Relaxed structures from a DFT study of CHC adsorbed on Ru(0001)

They can include metastable forms and reference structures, such as a clean host or a free molecule. Learned potentials proposed many of the starting structures, and made any amorphous part.

A slab (C2HRu64), relaxed in rev-vdW-DF2 with the first 32 atoms held:
67
Lattice="10.8425 0 0 -5.4212 9.3898 0 0 0 22.5" pbc="T T F"
Ru 0 1.565 6
Ru 2.711 1.565 6
Ru 5.421 1.565 6
Ru 8.132 1.565 6
Ru -1.355 3.912 6
Ru 1.355 3.912 6
Ru 4.066 3.912 6
Ru 6.777 3.912 6
Ru -2.711 6.26 6
Ru 0 6.26 6
Ru 2.711 6.26 6
Ru 5.421 6.26 6
Ru -4.066 8.607 6
Ru -1.355 8.607 6
Ru 1.355 8.607 6
Ru 4.066 8.607 6
Ru 1.355 0.783 8.138
Ru 4.066 0.783 8.138
Ru 6.777 0.783 8.138
Ru 9.487 0.783 8.138
Ru 0 3.13 8.138
Ru 2.711 3.13 8.138
Ru 5.421 3.13 8.138
Ru 8.132 3.13 8.138
Ru -1.355 5.477 8.138
Ru 1.355 5.477 8.138
Ru 4.066 5.477 8.138
Ru 6.777 5.477 8.138
Ru -2.711 7.825 8.138
Ru 0 7.825 8.138
Ru 2.711 7.825 8.138
Ru 5.421 7.825 8.138
Ru 4.074 3.918 10.235
Ru 0.008 1.562 10.268
Ru 2.715 1.565 10.282
Ru 5.429 1.565 10.284
Ru 8.137 1.562 10.268
Ru -1.346 3.903 10.271
Ru 1.347 3.921 10.253
Ru 6.796 3.923 10.258
Ru 2.731 6.248 10.278
Ru -2.694 6.266 10.272
Ru -0.002 6.263 10.273
Ru 5.416 6.251 10.276
Ru -4.056 8.6 10.272
Ru -1.348 8.609 10.266
Ru 1.359 8.6 10.273
Ru 4.073 8.6 10.266
Ru 1.331 0.749 12.337
Ru 6.805 0.754 12.337
Ru 9.49 0.773 12.324
Ru 0.013 3.131 12.331
Ru 8.127 3.134 12.329
Ru -1.354 5.461 12.331
Ru 1.317 5.505 12.325
Ru 6.827 5.508 12.324
Ru -2.703 7.835 12.331
Ru 0.004 7.835 12.329
Ru 2.727 7.802 12.336
Ru 5.41 7.805 12.338
Ru 4.07 0.841 12.402
Ru 2.608 3.061 12.372
Ru 5.528 3.065 12.371
Ru 4.069 5.52 12.437
C 4.071 3.905 13.578
C 4.062 2.551 13.935
H 4.062 2.139 14.948

A slab (C2HRu64), relaxed in rev-vdW-DF2 with the first 32 atoms held:
67
Lattice="10.8425 0 0 -5.4212 9.3898 0 0 0 22.5" pbc="T T F"
Ru 0 1.565 6
Ru 2.711 1.565 6
Ru 5.421 1.565 6
Ru 8.132 1.565 6
Ru -1.355 3.912 6
Ru 1.355 3.912 6
Ru 4.066 3.912 6
Ru 6.777 3.912 6
Ru -2.711 6.26 6
Ru 0 6.26 6
Ru 2.711 6.26 6
Ru 5.421 6.26 6
Ru -4.066 8.607 6
Ru -1.355 8.607 6
Ru 1.355 8.607 6
Ru 4.066 8.607 6
Ru 1.355 0.783 8.138
Ru 4.066 0.783 8.138
Ru 6.777 0.783 8.138
Ru 9.487 0.783 8.138
Ru 0 3.13 8.138
Ru 2.711 3.13 8.138
Ru 5.421 3.13 8.138
Ru 8.132 3.13 8.138
Ru -1.355 5.477 8.138
Ru 1.355 5.477 8.138
Ru 4.066 5.477 8.138
Ru 6.777 5.477 8.138
Ru -2.711 7.825 8.138
Ru 0 7.825 8.138
Ru 2.711 7.825 8.138
Ru 5.421 7.825 8.138
Ru 2.716 6.241 10.24
Ru 0.017 1.569 10.253
Ru 2.718 1.558 10.272
Ru 5.418 1.569 10.252
Ru 8.138 1.56 10.254
Ru -1.354 3.903 10.278
Ru 1.359 3.914 10.272
Ru 4.076 3.913 10.273
Ru 6.791 3.904 10.281
Ru -2.703 6.259 10.264
Ru 0.012 6.26 10.273
Ru 5.423 6.26 10.274
Ru -4.063 8.608 10.27
Ru -1.343 8.607 10.272
Ru 1.36 8.594 10.27
Ru 4.076 8.594 10.268
Ru 1.346 0.786 12.323
Ru 4.083 0.788 12.322
Ru 2.713 3.131 12.33
Ru 0.021 3.156 12.328
Ru 5.411 3.154 12.329
Ru -1.356 5.483 12.328
Ru 1.363 5.487 12.329
Ru 4.066 5.488 12.328
Ru 6.781 5.485 12.327
Ru -2.71 7.831 12.328
Ru -0.038 7.804 12.342
Ru 5.462 7.808 12.34
Ru 6.747 0.823 12.392
Ru 9.526 0.825 12.391
Ru 8.134 3.134 12.371
Ru 2.715 7.808 12.413
C 2.711 9.237 13.742
C 8.145 1.176 14.038
H 8.145 1.739 14.972

A slab (C2HRu64), relaxed in rev-vdW-DF2 with the first 32 atoms held:
67
Lattice="10.8425 0 0 -5.4212 9.3898 0 0 0 22.5" pbc="T T F"
Ru 0 1.565 6
Ru 2.711 1.565 6
Ru 5.421 1.565 6
Ru 8.132 1.565 6
Ru -1.355 3.912 6
Ru 1.355 3.912 6
Ru 4.066 3.912 6
Ru 6.777 3.912 6
Ru -2.711 6.26 6
Ru 0 6.26 6
Ru 2.711 6.26 6
Ru 5.421 6.26 6
Ru -4.066 8.607 6
Ru -1.355 8.607 6
Ru 1.355 8.607 6
Ru 4.066 8.607 6
Ru 1.355 0.783 8.138
Ru 4.066 0.783 8.138
Ru 6.777 0.783 8.138
Ru 9.487 0.783 8.138
Ru 0 3.13 8.138
Ru 2.711 3.13 8.138
Ru 5.421 3.13 8.138
Ru 8.132 3.13 8.138
Ru -1.355 5.477 8.138
Ru 1.355 5.477 8.138
Ru 4.066 5.477 8.138
Ru 6.777 5.477 8.138
Ru -2.711 7.825 8.138
Ru 0 7.825 8.138
Ru 2.711 7.825 8.138
Ru 5.421 7.825 8.138
Ru 2.73 6.264 10.24
Ru 0.005 1.548 10.253
Ru 2.712 1.563 10.271
Ru 5.426 1.558 10.265
Ru 8.14 1.568 10.278
Ru -1.348 3.909 10.255
Ru 1.373 3.91 10.268
Ru 4.067 3.91 10.275
Ru 6.791 3.904 10.28
Ru -2.716 6.261 10.252
Ru 0.013 6.262 10.27
Ru 5.426 6.251 10.273
Ru -4.056 8.604 10.272
Ru -1.349 8.597 10.272
Ru 1.362 8.597 10.274
Ru 4.067 8.603 10.272
Ru 1.348 0.788 12.323
Ru 4.061 0.779 12.329
Ru 6.771 0.78 12.328
Ru 9.475 0.752 12.327
Ru 2.746 3.103 12.34
Ru 5.418 3.122 12.327
Ru 4.056 5.472 12.328
Ru 6.751 5.475 12.329
Ru -2.707 7.808 12.322
Ru 2.706 7.812 12.329
Ru 5.422 7.822 12.331
Ru -0.001 7.869 12.342
Ru -0.017 3.075 12.391
Ru 8.13 3.126 12.371
Ru -1.406 5.482 12.391
Ru 1.373 5.482 12.413
C 0.13 4.77 13.741
C -1.013 4.094 14.038
H -1.498 3.813 14.974

A slab (C2HRu64), relaxed in rev-vdW-DF2 with the first 32 atoms held:
67
Lattice="10.8425 0 0 -5.4212 9.3898 0 0 0 22.5" pbc="T T F"
Ru 0 1.565 6
Ru 2.711 1.565 6
Ru 5.421 1.565 6
Ru 8.132 1.565 6
Ru -1.355 3.912 6
Ru 1.355 3.912 6
Ru 4.066 3.912 6
Ru 6.777 3.912 6
Ru -2.711 6.26 6
Ru 0 6.26 6
Ru 2.711 6.26 6
Ru 5.421 6.26 6
Ru -4.066 8.607 6
Ru -1.355 8.607 6
Ru 1.355 8.607 6
Ru 4.066 8.607 6
Ru 1.355 0.783 8.138
Ru 4.066 0.783 8.138
Ru 6.777 0.783 8.138
Ru 9.487 0.783 8.138
Ru 0 3.13 8.138
Ru 2.711 3.13 8.138
Ru 5.421 3.13 8.138
Ru 8.132 3.13 8.138
Ru -1.355 5.477 8.138
Ru 1.355 5.477 8.138
Ru 4.066 5.477 8.138
Ru 6.777 5.477 8.138
Ru -2.711 7.825 8.138
Ru 0 7.825 8.138
Ru 2.711 7.825 8.138
Ru 5.421 7.825 8.138
Ru 6.784 3.918 10.235
Ru 0.005 1.562 10.268
Ru 2.719 1.562 10.268
Ru 5.426 1.565 10.282
Ru 8.14 1.565 10.284
Ru -1.336 3.922 10.258
Ru 1.365 3.903 10.271
Ru 4.058 3.921 10.253
Ru 5.441 6.248 10.278
Ru -2.715 6.251 10.276
Ru 0.017 6.266 10.272
Ru 2.709 6.263 10.273
Ru -4.059 8.6 10.266
Ru -1.346 8.6 10.272
Ru 1.362 8.609 10.266
Ru 4.07 8.6 10.273
Ru 4.042 0.749 12.337
Ru 1.358 0.773 12.324
Ru 9.516 0.754 12.337
Ru -0.004 3.134 12.329
Ru 2.723 3.131 12.331
Ru -1.305 5.509 12.324
Ru 1.357 5.461 12.331
Ru 4.027 5.505 12.325
Ru -2.722 7.805 12.338
Ru 0.008 7.835 12.331
Ru 2.715 7.835 12.329
Ru 5.437 7.802 12.336
Ru 6.78 0.841 12.402
Ru 5.317 3.06 12.372
Ru 8.24 3.065 12.371
Ru 6.779 5.52 12.436
C 6.782 3.906 13.578
C 6.772 2.553 13.935
H 6.773 2.14 14.948
